Relaxed structures from a DFT study of one CO2 molecule in hydrogenated amorphous silicon carbide (SiC:H) with 42% H (modelled as Si40C44H60)

They can include metastable forms, forms that only their symmetry keeps from distorting, and reference structures, such as a clean host or a free molecule. Many lattices were held, and may come from another functional. Learned potentials proposed many of the starting structures, and made any amorphous part.

A cell of the film with one added CO2 (45 C, 60 H, 2 O and 40 Si atoms), relaxed in r2SCAN+rVV10:
147
Lattice="11.5108 0.0147 0.3365 0.017 11.3964 0.351 0.337 0.3487 11.2962" pbc="T T T"
H 4.725 4.38 0.333
C 2.822 0.728 0.379
H 7.409 1.243 0.437
H 0.652 6.441 0.352
Si 1.071 1.417 0.538
H 10.36 3.731 0.568
H 2.993 4.273 0.609
H 6.611 8.035 0.583
C 3.933 3.716 0.697
H 8.887 6.185 0.668
C 8.004 0.487 0.999
Si 10.334 8.048 1.042
C 11.112 0.282 1.096
H 5.337 10.122 1.175
Si 9.589 1.451 1.332
H 6.883 5.351 1.518
C 9.408 6.543 1.565
H 4.133 3.549 1.759
H 10.149 5.766 1.809
Si 1.679 8.877 1.784
C 1.014 2.482 2.091
H 1.736 3.308 2.118
C 5.24 10.483 2.206
H 1.92 5.67 2.301
Si 3.556 11.391 2.337
Si 6.706 0.149 2.357
H 4.717 6.663 2.358
H 6.701 8.437 2.443
C 11.233 8.866 2.515
H 6.175 1.536 2.562
H 11.535 2.945 2.57
H 7.768 4.25 2.554
C 7.16 5.165 2.566
H 9.619 1.934 2.744
Si 2.322 7.016 2.791
H 8.286 8.973 2.852
Si 8.284 6.622 3.011
C 2.757 9.831 3.006
Si 11.013 10.643 2.955
H 6.242 4.95 3.108
H 3.777 2.214 3.2
C 4.192 7.17 3.183
C 7.475 8.305 3.205
Si 4.428 9.088 3.286
C 3.338 1.224 3.365
H 9.633 10.799 3.465
Si 1.491 1.436 3.631
H 11.428 4.963 3.883
C 0.64 11.136 4.099
H 3.816 0.814 4.262
C 1.24 7.696 4.269
Si 10.882 8.062 4.285
H 4.133 4.772 4.383
H 1.903 5.041 4.393
C 7.287 11.012 4.433
C 9.397 6.631 4.521
Si 1.807 9.66 4.575
H 8.321 11.331 4.571
H 0.647 3.401 4.732
H 6.66 0.228 4.766
H 8.577 3.691 4.814
Si 4.527 6.166 4.772
Si 6.93 9.2 4.793
H 6.476 4.763 5.043
Si 10.478 5.231 5.004
C 5.081 9.245 5.022
C 1.239 2.579 5.147
H 10.043 2.746 5.076
H 9.792 0.404 5.156
H 2.238 3.021 5.29
Si 1.611 6.182 5.286
C 9.521 3.66 5.375
C 6.291 5.761 5.46
H 4.818 8.28 5.486
Si 11.014 11.012 5.843
H 4.515 0.338 5.886
Si 8.004 6.576 5.871
C 10.606 9.136 5.853
C 3.214 6.582 6.152
C 7.586 8.315 6.341
Si 4.405 10.26 6.431
H 5.981 5.539 6.495
C 11.497 5.904 6.486
C 2.527 9.79 6.47
H 8.277 11.466 6.603
Si 0.596 2.102 6.862
H 3.448 5.849 6.941
Si 9.089 9.139 6.976
C 11.551 0.317 7.143
Si 11.413 7.768 7.071
Si 2.344 8.018 7.091
Si 9.201 3.763 7.205
C 8.476 5.528 7.438
C 8.488 10.888 7.507
H 8.14 2.808 7.635
H 5.394 7.186 7.567
Si 0.278 4.893 7.694
H 7.453 5.244 7.721
H 1.732 4.579 7.809
Si 6.401 8.24 7.794
C 5.513 9.871 7.939
Si 1.535 10.745 7.934
H 3.791 0.385 8.01
H 6.417 1.062 8.022
C 10.815 3.32 8.093
C 10.023 8.068 8.309
H 4.459 2.882 8.501
Si 6.9 11.045 8.505
Si 9.986 11.383 8.501
Si 2.166 2.011 8.67
Si 8.89 6.712 8.843
H 4.879 9.822 8.835
C 2.738 7.767 8.9
C 2.864 11.66 8.909
O 5.567 5.126 9.061
H 2.59 6.692 9.084
H 3.804 7.956 9.081
C 3.643 3.012 9.224
H 11.514 5.753 9.217
H 3.407 4.08 9.268
C 7.348 7.666 9.344
Si 10.421 9.417 9.528
C 0.654 10.03 9.494
C 6.379 4.447 9.559
C 9.937 0.873 9.756
H 6.631 6.994 9.835
Si 10.689 2.593 9.864
C 0.915 1.998 10.016
H 9.356 5.936 10.026
O 7.197 3.784 10.062
Si 1.699 8.666 10.174
C 7.251 10.656 10.282
H 4.802 10.981 10.541
H 11.488 6.958 10.565
Si 7.72 8.899 10.713
Si 3.352 11.148 10.685
H 6.397 11.029 10.848
H 5.59 1.927 10.893
Si 11.594 11.675 10.859
Si 4.209 2.486 10.972
C 0.509 7.529 10.991
Si 8.799 11.222 11.134
C 9.509 9.394 11.192
H 9.02 3.757 11.404
C 2.781 9.512 11.391
C 10.019 3.317 11.46
H 3.711 8.933 11.549

A cell of the film with one added CO2 (45 C, 60 H, 2 O and 40 Si atoms), relaxed in r2SCAN+rVV10:
147
Lattice="11.2553 -0.079 0.1815 -0.0796 11.4437 -0.0946 0.1815 -0.0948 11.2771" pbc="T T T"
Si 0.403 6.777 0.035
C 0.782 2.99 0.054
H 6.098 7.755 0.105
C 2.007 5.88 0.33
C 6.619 2.821 0.377
C 1.688 0.091 0.612
H 9.584 5.568 0.573
H 1.801 8.849 0.69
H 3.248 3.552 0.889
H 2.727 6.447 0.928
Si 7.892 1.582 1.008
Si 1.907 4.174 0.988
H 4.347 10.051 1.003
C 9.364 2.81 1.091
H 4.452 1.682 1.217
H 6.395 3.512 1.205
Si 8.849 7.982 1.161
Si 11.011 11.253 1.207
H 7.549 5.829 1.289
C 10.716 7.653 1.55
Si 11 2.043 1.569
C 8.034 9.674 1.627
H 8.981 3.67 1.656
H -0.016 8.632 1.7
H 6.972 9.413 1.759
C 7.876 6.6 1.999
C 4.187 1.413 2.241
Si 2.368 0.742 2.264
H 10.703 6.983 2.422
O 4.643 7.571 2.351
H 6.973 6.987 2.477
H 5.393 10.365 2.533
C 7.399 0.954 2.777
C 0.865 1.863 2.83
H 4.016 4.19 2.777
C 1.47 4.634 2.781
H 0.418 4.976 2.756
H 8.471 6.11 2.78
C 10.434 10.803 2.989
Si 8.492 10.886 3.036
Si 5.541 0.343 3.052
H 2.062 5.512 3.058
C 3.907 7.72 3.246
Si 4.289 2.887 3.431
H 8.56 3.409 3.54
H 9.663 8.153 3.825
H 2.1 10.081 3.801
C 2.014 11.17 3.769
Si 1.433 3.182 3.925
Si 0.362 0.515 4.009
Si 7.541 2.415 3.956
O 3.158 7.865 4.132
Si 10.148 9.46 4.34
C 5.862 3.121 4.361
H 6.056 5.894 4.361
H 6.963 8.211 4.632
C 2.99 2.464 4.709
C 5.024 0.325 4.881
C 8.633 10.4 4.873
Si 3.148 0.584 5.129
H 9.787 4.696 5.113
H 3.275 5.423 5.146
H 5.209 10.784 5.176
Si 5.725 4.758 5.265
H 0.876 8.594 5.374
Si 5.855 1.795 5.728
C 7.802 1.858 5.731
Si 7.611 9.075 5.665
Si 0.088 3.092 5.754
H 10.227 6.646 5.799
C 11.195 9.015 5.838
C 10.96 1.083 5.932
C 3.94 4.976 5.899
Si 9.097 0.491 6.101
C 9.88 4.167 6.068
H 0.205 9.999 6.213
Si 3.233 3.288 6.341
Si 8.27 3.454 6.65
H 4.412 8.31 6.552
H 3.999 5.703 6.714
H 6.23 10.961 6.653
C 6.809 4.749 6.803
H 10.15 4.926 6.81
Si 10.209 7.706 6.837
C 6.562 9.951 6.84
C 2.566 0.262 6.948
H 2.506 8.988 6.915
C 1.465 3.081 7.105
C 8.405 8.099 7.134
C 4.779 2.367 7.18
Si 1.022 1.225 7.28
H 2.801 7.144 7.506
Si 5.242 8.994 7.574
Si 7.3 6.496 7.734
H 0.181 6.101 7.847
C 8.771 0.043 7.897
Si 2.63 10.095 7.878
H 8.652 2.94 7.989
H 1.245 3.619 8.038
Si 3.973 0.875 8.067
Si 5.777 3.696 8.099
Si 7.875 9.847 8.121
H 7.923 0.687 8.196
H 2.37 5.737 8.412
C 10.974 6.957 8.401
H 10.477 9.776 8.442
C 4.395 10.49 8.408
H 9.587 0.336 8.546
C 2.725 6.775 8.537
C 5.923 7.526 8.638
H 8.398 4.481 8.732
H 6.756 2.914 8.894
C 0.493 0.854 9.069
C 8.203 5.502 9.053
H 3.017 2.673 9.184
Si 4.462 6.54 9.311
Si 1.199 7.697 9.254
H 10.836 1.353 9.444
C 4.817 4.703 9.358
C 1.595 9.557 9.38
H 3.847 4.225 9.525
Si 11.259 10.449 9.513
C 3.302 1.706 9.623
H 10.149 3.07 9.585
Si 9.682 6.352 9.69
C 7.169 9.95 9.928
H 7.572 5.422 9.951
Si 5.362 10.599 10.01
H 9.288 8.611 10.082
Si 7.009 8.114 10.175
H 4.11 1.946 10.32
H 5.357 4.535 10.302
H 5.581 0.578 10.474
Si 1.703 1.37 10.502
C 8.816 7.744 10.54
H 2.61 5.728 10.605
H 4.362 6.922 10.731
H 7.288 3.307 10.866
Si 10.579 3.521 10.936
C 10.496 5.356 11.037
Si 2.442 9.862 11.078
C 10.267 10.352 11.079
H 4.489 8.635 11.15
C 4.296 9.711 11.237
H 5.86 2.355 11.254
H 10.42 9.289 11.295
Si 8.378 10.654 11.298

A cell of the film with one added CO2 (45 C, 60 H, 2 O and 40 Si atoms), relaxed in r2SCAN+rVV10:
147
Lattice="11.2553 -0.079 0.1815 -0.0796 11.4437 -0.0946 0.1815 -0.0948 11.2771" pbc="T T T"
C 4.042 9.778 -0.013
Si 8.123 10.717 0.046
C 0.708 2.958 0.079
Si 0.33 6.746 0.06
H 6.024 7.726 0.132
C 6.545 2.79 0.403
C 1.934 5.848 0.354
C 1.614 0.06 0.637
H 9.51 5.537 0.599
H 1.728 8.817 0.714
H 3.174 3.519 0.915
H 2.656 6.415 0.948
Si 7.819 1.552 1.033
Si 1.833 4.142 1.013
H 4.272 10.026 1.029
C 9.29 2.779 1.115
H 4.379 1.651 1.242
H 6.322 3.48 1.231
Si 8.776 7.951 1.187
Si 10.937 11.222 1.232
H 7.475 5.799 1.314
Si 10.926 2.012 1.594
C 10.642 7.622 1.575
H 8.907 3.639 1.681
C 7.961 9.644 1.652
H 6.899 9.382 1.784
H 11.165 8.521 1.907
C 7.8 6.57 2.025
Si 2.294 0.711 2.289
C 4.114 1.381 2.266
H 10.63 6.952 2.448
O 4.536 7.57 2.43
H 6.897 6.957 2.502
H 5.32 10.335 2.558
C 7.325 0.923 2.802
H 3.943 4.159 2.801
C 1.396 4.603 2.805
H 0.344 4.944 2.78
H 8.395 6.079 2.806
C 0.791 1.832 2.855
C 10.36 10.772 3.015
Si 5.467 0.312 3.077
H 1.988 5.481 3.082
Si 8.419 10.855 3.061
C 3.802 7.709 3.327
Si 4.216 2.856 3.456
H 8.486 3.379 3.565
H 2.025 10.05 3.825
C 1.94 11.139 3.794
H 9.59 8.122 3.85
Si 0.289 0.484 4.034
Si 7.467 2.384 3.981
Si 1.36 3.151 3.95
O 3.054 7.849 4.216
C 5.788 3.09 4.386
H 5.981 5.864 4.386
Si 10.075 9.429 4.365
C 2.917 2.433 4.734
H 6.889 8.18 4.658
C 4.951 0.294 4.906
C 8.559 10.369 4.898
H 9.714 4.665 5.139
Si 3.075 0.553 5.154
H 3.201 5.389 5.17
H 5.136 10.754 5.201
Si 5.651 4.727 5.29
H 0.802 8.562 5.4
Si 7.537 9.044 5.69
Si 5.781 1.764 5.753
C 7.728 1.827 5.756
H 10.153 6.615 5.824
C 3.866 4.944 5.924
C 11.121 8.984 5.863
C 10.887 1.052 5.957
Si 11.27 2.982 5.961
Si 9.024 0.46 6.126
C 9.807 4.136 6.093
H 0.132 9.968 6.239
Si 3.16 3.256 6.366
H 4.339 8.277 6.58
Si 8.196 3.423 6.675
H 3.923 5.672 6.738
H 6.156 10.929 6.678
C 6.735 4.718 6.828
H 10.076 4.894 6.836
Si 10.135 7.675 6.862
H 2.433 8.958 6.939
C 6.488 9.92 6.865
C 2.493 0.231 6.973
C 1.391 3.049 7.131
C 4.706 2.336 7.205
C 8.331 8.068 7.16
Si 0.948 1.194 7.305
H 2.729 7.118 7.532
Si 5.169 8.963 7.6
Si 7.226 6.465 7.76
C 8.697 0.011 7.922
H 0.107 6.07 7.872
Si 2.557 10.065 7.903
H 8.577 2.909 8.014
Si 3.899 0.843 8.092
H 1.171 3.587 8.063
Si 5.703 3.665 8.124
Si 7.801 9.815 8.147
H 7.85 0.656 8.221
H 2.297 5.709 8.433
C 10.9 6.926 8.426
C 4.322 10.458 8.433
H 10.403 9.745 8.468
H 9.513 0.304 8.571
C 2.651 6.745 8.561
C 5.85 7.494 8.665
H 8.325 4.45 8.756
H 6.681 2.885 8.921
C 0.419 0.823 9.094
C 8.13 5.471 9.078
H 2.943 2.641 9.21
Si 4.388 6.509 9.337
Si 1.126 7.666 9.279
C 4.738 4.671 9.38
C 1.522 9.526 9.405
H 10.763 1.322 9.469
H 3.764 4.197 9.534
Si 11.186 10.418 9.538
C 3.228 1.675 9.649
H 10.075 3.039 9.609
Si 9.608 6.321 9.715
H 7.497 5.389 9.976
C 7.096 9.919 9.953
Si 5.289 10.568 10.035
H 9.215 8.579 10.108
Si 6.936 8.082 10.201
H 4.036 1.915 10.346
H 5.268 4.495 10.329
H 5.509 0.548 10.497
Si 1.629 1.338 10.527
H 2.532 5.692 10.627
C 8.742 7.712 10.566
H 4.289 6.891 10.757
H 7.214 3.276 10.891
Si 10.505 3.49 10.961
C 10.422 5.324 11.062
Si 2.369 9.831 11.103
C 10.193 10.321 11.104
H 4.418 8.606 11.181
H 5.786 2.323 11.28
H 10.346 9.258 11.32

A cell of the film with one added CO2 (45 C, 60 H, 2 O and 40 Si atoms), relaxed in r2SCAN+rVV10:
147
Lattice="11.2553 -0.079 0.1815 -0.0796 11.4437 -0.0946 0.1815 -0.0948 11.2771" pbc="T T T"
Si 0.446 6.804 0.02
C 0.787 3.017 0.077
H 6.195 7.798 0.071
C 6.555 2.755 0.301
C 2.036 5.911 0.383
H 9.597 5.627 0.53
C 1.688 0.101 0.623
H 1.837 8.855 0.686
H 3.251 3.567 0.936
H 7.469 6.233 0.881
Si 7.88 1.631 1.019
Si 1.913 4.196 1.028
H 2.716 6.477 1.028
Si 8.978 8.194 0.972
H 4.371 10.049 1.002
C 9.362 2.851 1.119
H 5.943 3.203 1.083
Si 11.01 11.282 1.2
H 4.458 1.696 1.251
C 10.782 7.764 1.477
Si 10.998 2.069 1.589
C 7.995 6.808 1.641
H 0.106 8.706 1.627
C 8.061 9.764 1.551
H 8.992 3.713 1.69
H 7.017 9.44 1.678
H 8.718 6.155 2.126
Si 2.365 0.747 2.278
C 4.184 1.408 2.269
H 10.676 7.122 2.362
H 7.261 7.166 2.367
O 6.774 4.703 2.493
H 5.381 10.341 2.553
C 7.369 0.95 2.782
C 0.863 1.867 2.847
H 4.021 4.17 2.848
C 1.476 4.643 2.826
H 0.432 5.009 2.809
C 10.427 10.817 2.974
Si 8.491 10.906 3.013
Si 5.524 0.319 3.069
H 2.093 5.503 3.107
C 7.446 5.139 3.343
Si 4.285 2.863 3.492
H 8.656 3.201 3.637
H 9.642 8.149 3.767
H 2.102 10.064 3.772
C 2.007 11.155 3.77
Si 0.358 0.505 4.011
Si 7.52 2.336 4.031
Si 1.42 3.178 3.958
O 8.14 5.545 4.195
Si 10.137 9.447 4.296
C 5.843 3.084 4.463
H 5.765 5.907 4.54
H 6.963 8.185 4.597
C 2.969 2.436 4.75
C 8.626 10.38 4.846
C 5.006 0.294 4.904
Si 3.132 0.557 5.145
H 5.171 10.74 5.179
H 9.807 4.717 5.302
H 3.226 5.406 5.288
H 0.869 8.551 5.3
Si 5.621 4.707 5.405
Si 7.612 9.041 5.633
Si 5.832 1.741 5.797
C 7.776 1.796 5.795
Si 0.074 3.059 5.793
H 10.252 6.593 5.784
C 11.197 8.983 5.778
C 10.957 1.05 5.934
C 3.859 4.913 6.038
Si 9.101 0.452 6.101
C 9.877 4.114 6.207
H 0.23 9.96 6.154
Si 3.189 3.224 6.403
H 4.408 8.28 6.543
H 6.232 10.926 6.619
Si 8.241 3.4 6.716
Si 10.227 7.676 6.795
C 6.564 9.918 6.811
C 6.78 4.707 6.873
H 3.93 5.597 6.884
H 2.481 8.958 6.923
C 2.553 0.234 6.964
H 10.147 4.803 7.015
C 1.441 3.036 7.142
C 8.417 8.069 7.1
C 4.761 2.327 7.237
Si 1.01 1.196 7.294
H 2.861 7.131 7.544
Si 5.246 8.97 7.558
Si 7.31 6.468 7.738
H 0.263 6.116 7.791
C 8.798 0.002 7.888
Si 2.628 10.071 7.878
Si 3.958 0.84 8.098
H 8.582 2.878 8.063
H 1.216 3.57 8.074
Si 7.877 9.829 8.086
H 7.961 0.653 8.197
Si 5.756 3.66 8.167
C 11.036 6.957 8.354
H 10.536 9.795 8.408
C 4.394 10.453 8.396
H 9.619 0.274 8.537
H 2.404 5.75 8.476
C 2.769 6.785 8.581
C 5.947 7.519 8.635
H 8.412 4.476 8.779
H 6.735 2.884 8.955
C 0.496 0.871 9.082
C 8.242 5.514 9.064
H 3.033 2.654 9.197
Si 1.232 7.709 9.248
C 4.804 4.688 9.411
Si 4.503 6.537 9.353
C 1.608 9.568 9.392
H 10.828 1.354 9.451
Si 11.283 10.468 9.502
H 10.15 3.084 9.612
H 3.811 4.25 9.557
Si 9.742 6.376 9.64
C 3.297 1.688 9.651
H 9.353 8.678 9.807
C 7.175 9.99 9.889
H 7.627 5.47 9.978
Si 5.361 10.579 9.993
Si 7.068 8.155 10.122
H 4.105 1.925 10.349
H 5.317 4.496 10.365
C 8.914 7.859 10.377
H 5.535 0.555 10.453
Si 1.696 1.386 10.521
H 2.692 5.769 10.683
H 4.437 6.919 10.776
H 6.083 2.178 10.857
Si 10.587 3.556 10.954
C 10.529 5.397 11.02
C 10.269 10.417 11.047
H 7.257 3.472 11.061
Si 2.458 9.875 11.085
H 4.482 8.625 11.155
H 10.424 9.349 11.23
C 4.312 9.706 11.239
Si 8.381 10.743 11.244

A cell of the film with one added CO2 (45 C, 60 H, 2 O and 40 Si atoms), relaxed in r2SCAN+rVV10:
147
Lattice="11.2553 -0.079 0.1815 -0.0796 11.4437 -0.0946 0.1815 -0.0948 11.2771" pbc="T T T"
C 0.818 3.013 0.066
Si 0.338 6.801 0.05
C 6.576 2.81 0.373
C 1.962 5.951 0.394
C 1.697 0.091 0.61
H 9.518 5.563 0.572
H 1.751 8.856 0.701
H 3.309 3.646 0.835
Si 7.875 1.595 0.997
C 9.384 2.768 1.033
Si 1.946 4.213 0.993
H 2.623 6.529 1.05
H 4.344 9.998 1.003
Si 8.752 8.099 1.086
H 4.478 1.669 1.22
H 6.185 3.397 1.211
Si 11.02 11.257 1.193
H 7.128 6.164 1.399
H 8.998 3.649 1.535
C 10.59 7.683 1.52
Si 11.023 2.048 1.564
C 8.047 9.8 1.564
H 6.976 9.606 1.7
H 6.495 7.719 1.846
C 7.391 7.099 1.888
H 11.097 8.591 1.854
C 4.203 1.393 2.241
Si 2.38 0.737 2.263
H 10.582 7.026 2.396
H 5.383 10.329 2.543
O 7.551 4.602 2.739
C 7.395 0.932 2.777
C 0.874 1.861 2.835
H 4.106 4.156 2.78
C 1.579 4.634 2.808
H 0.575 5.084 2.801
H 7.56 6.958 2.956
C 10.45 10.799 2.982
Si 8.519 10.903 3.02
Si 5.541 0.309 3.056
C 8.577 5.012 3.115
H 2.269 5.438 3.084
Si 4.339 2.853 3.446
O 9.606 5.428 3.475
H 8.9 2.949 3.755
H 9.652 8.145 3.804
H 2.116 10.063 3.771
C 2.024 11.154 3.761
Si 1.454 3.177 3.93
Si 0.375 0.503 4.007
Si 7.595 2.286 4.043
Si 10.153 9.44 4.323
C 5.916 3.062 4.403
H 6.067 5.857 4.424
H 6.956 8.199 4.626
C 3.012 2.441 4.71
C 5.024 0.287 4.888
C 8.645 10.38 4.86
Si 3.155 0.558 5.128
H 3.314 5.396 5.152
H 5.192 10.736 5.166
Si 5.741 4.702 5.302
H 0.863 8.519 5.344
H 9.843 4.8 5.474
Si 7.613 9.059 5.65
Si 5.857 1.736 5.769
C 7.784 1.764 5.82
Si 0.103 3.066 5.778
H 10.214 6.589 5.816
C 11.196 8.963 5.816
C 10.975 1.055 5.932
C 3.956 4.939 5.918
Si 9.121 0.44 6.122
H 0.238 9.937 6.192
Si 3.245 3.254 6.348
C 9.901 4.093 6.296
H 4.396 8.342 6.477
H 6.247 10.956 6.634
Si 8.254 3.363 6.744
H 4.018 5.663 6.735
C 6.814 4.69 6.84
Si 10.196 7.669 6.829
C 6.567 9.944 6.821
C 2.566 0.23 6.946
H 2.481 8.955 6.925
C 1.493 3.048 7.108
C 8.394 8.071 7.123
C 4.775 2.329 7.194
H 10.158 4.688 7.182
Si 1.036 1.204 7.282
H 2.746 7.109 7.505
Si 5.229 8.989 7.524
Si 7.283 6.459 7.727
C 8.812 -0.014 7.912
H 0.177 6.092 7.851
Si 2.623 10.068 7.878
H 1.266 3.593 8.034
Si 3.966 0.845 8.072
H 8.552 2.844 8.101
Si 5.75 3.661 8.128
Si 7.865 9.825 8.107
H 7.981 0.648 8.212
H 2.336 5.715 8.438
C 10.955 6.94 8.402
H 10.523 9.773 8.413
C 4.388 10.46 8.398
C 2.688 6.755 8.541
H 9.631 0.253 8.566
C 5.891 7.513 8.575
H 8.329 4.454 8.805
H 6.694 2.891 8.967
C 0.509 0.856 9.072
C 8.162 5.493 9.085
H 3.023 2.65 9.172
C 4.764 4.691 9.344
Si 4.438 6.532 9.283
Si 1.171 7.689 9.262
H 10.845 1.344 9.439
C 1.596 9.543 9.387
H 10.241 3.106 9.534
H 3.775 4.243 9.476
Si 11.278 10.449 9.499
C 3.309 1.69 9.624
Si 9.655 6.347 9.686
C 7.15 9.966 9.9
H 7.536 5.463 9.992
H 9.273 8.625 9.998
Si 5.34 10.571 10.005
Si 6.983 8.126 10.094
H 4.12 1.94 10.313
H 5.265 4.509 10.307
H 5.529 0.542 10.495
Si 1.717 1.373 10.508
C 8.786 7.775 10.475
H 2.618 5.869 10.692
H 4.356 6.907 10.705
Si 10.612 3.521 10.913
H 7.271 3.405 10.972
C 10.267 10.379 11.047
H 5.918 2.291 11.105
C 10.454 5.355 11.052
H 4.456 8.593 11.131
Si 2.431 9.85 11.086
H 6.208 7.654 11.245
C 4.282 9.67 11.236
Si 8.378 10.72 11.239
H 10.385 9.313 11.262

A cell of the film with one added CO2 (45 C, 60 H, 2 O and 40 Si atoms), relaxed in r2SCAN+rVV10:
147
Lattice="11.3069 0.6532 0.2007 0.643 11.8084 0.0345 0.1989 0.0314 11.1319" pbc="T T T"
Si 8.93 5.265 0.339
C 3.972 2.86 0.399
H 11.119 6.178 0.523
H 3.042 10.406 0.477
C 10.316 12.187 0.548
H 3.569 1.868 0.612
H 1.615 6.113 0.698
Si 9.074 2.155 0.797
C 7.151 2.281 0.764
Si 5.668 5.457 0.923
H 5.38 6.923 0.917
Si 1.453 8.532 0.882
C 10.85 9.279 1.057
Si 6.556 0.584 1.228
C 10.321 6.097 1.272
H 1.531 4.352 1.47
C 7.421 5.144 1.599
H 5.54 10.261 1.651
H 5.211 0.711 1.803
O 0.756 1.147 1.825
Si 3.959 4.059 1.818
C 8.183 8.253 1.85
Si 10.068 7.828 2.035
Si 10.068 10.94 1.997
H 10.709 5.449 2.063
H 3.068 1.077 2.212
Si 7.47 3.372 2.271
C 2.201 4.509 2.318
C 9.256 2.856 2.52
C 8.224 11.425 2.532
H 10.02 3.63 2.613
C 2.147 8.524 2.609
H 2.097 5.528 2.69
Si 7.549 6.655 2.672
C 5.627 9.98 2.711
H 2.805 7.664 2.794
H 5.028 9.071 2.799
H 2.739 9.431 2.783
C 0.53 1.241 2.967
Si 7.498 9.738 3.006
H 1.887 3.832 3.121
C 3.503 1.112 3.209
H 0.443 6.203 3.269
H 9.314 2.172 3.366
Si 4.644 2.627 3.457
H 5.327 5.874 3.482
C 6.541 2.506 3.595
H 8.668 6.426 3.634
H 5.394 7.62 3.638
C 5.992 6.715 3.721
C 11.002 7.605 3.773
Si 0.725 8.537 3.8
C 10.898 10.668 3.756
Si 4.866 11.298 3.845
H 2.688 1.319 3.921
H 11.509 11.539 4.043
Si 7.1 0.753 4.06
O 0.325 1.327 4.115
H 8.07 4.907 4.56
H 3.793 10.594 4.618
H 3.301 5.62 4.807
C 8.037 9.65 4.908
H 0.945 4.224 4.981
C 6.158 11.934 4.994
H 9.309 1.305 5.169
C 4.516 3.215 5.218
H 1.301 8.683 5.167
Si 9.64 10.683 5.216
Si 6.412 3.361 5.253
C 8.468 0.626 5.351
C 7.475 4.859 5.487
Si 6.596 6.501 5.464
Si 10.395 7.174 5.604
H 1.513 2.762 5.74
Si 3.27 4.469 5.763
Si 8.282 8.031 5.835
C 1.496 3.852 5.856
Si 6.719 10.516 6.043
Si 4.889 1.534 6.066
H 9.473 3.339 6.125
H 2.607 0.751 6.284
H 11.47 7.901 6.325
H 5.626 9.522 6.293
H 5.479 6.578 6.44
C 6.545 2.147 6.635
Si 8.815 4.524 6.752
C 3.387 0.989 7.021
H 10.928 9.508 7.009
C 10.213 10.333 6.995
H 0.776 11.727 7.016
Si 7.784 0.855 7.102
H 3.643 5.057 7.072
C 10.172 5.814 7.066
H 11.101 2.528 7.275
Si 0.425 4.178 7.38
H 2.651 7.991 7.478
H 4.176 11.896 7.65
H 2.987 1.774 7.674
C 8.35 8.146 7.707
C 7.43 11.155 7.689
H 5.461 4.279 7.818
Si 11.053 11.659 8.011
Si 6.42 3.175 8.07
Si 8.745 9.86 8.131
C 11.102 3.162 8.165
H 7.377 7.917 8.152
H 11.499 8.423 8.237
H 6.531 6.263 8.311
C 8.063 4.008 8.384
Si 9.656 7.013 8.548
H 3.176 10.605 8.483
H 0.551 2.067 8.631
C 2.756 7.905 8.571
C 9.009 1.004 8.681
H 2.479 4.297 8.742
C 1.513 4.815 8.832
H 3.815 7.674 8.765
H 4.602 2.165 9.027
Si 9.458 2.917 9.053
C 5.664 1.978 9.248
C 11.212 7.891 9.159
Si 2.363 9.639 9.248
Si 6.485 11.925 9.221
Si 7.293 5.475 9.304
Si 1.616 6.621 9.347
H 5.145 11.291 9.337
C 11.867 10.781 9.423
H 1.025 4.367 9.718
H 5.011 4.903 9.863
C 9.133 9.776 9.971
C 8.619 6.539 10.126
H 0.865 0.763 10.216
Si 10.861 9.368 10.232
Si 9.187 11.645 10.31
C 5.968 4.74 10.383
H 3.596 3.29 10.681
H 6.714 8.549 10.693
Si 0.914 11.267 10.65
Si 5.917 2.885 10.822
C 9.801 3.572 10.812
C 7.373 11.576 10.795
H 10.897 3.672 10.896
Si 8.167 8.337 10.961
H 7.186 10.522 10.996
C 2.121 6.934 11.147
C 2.335 10.072 11.114
H 3.226 6.921 11.161
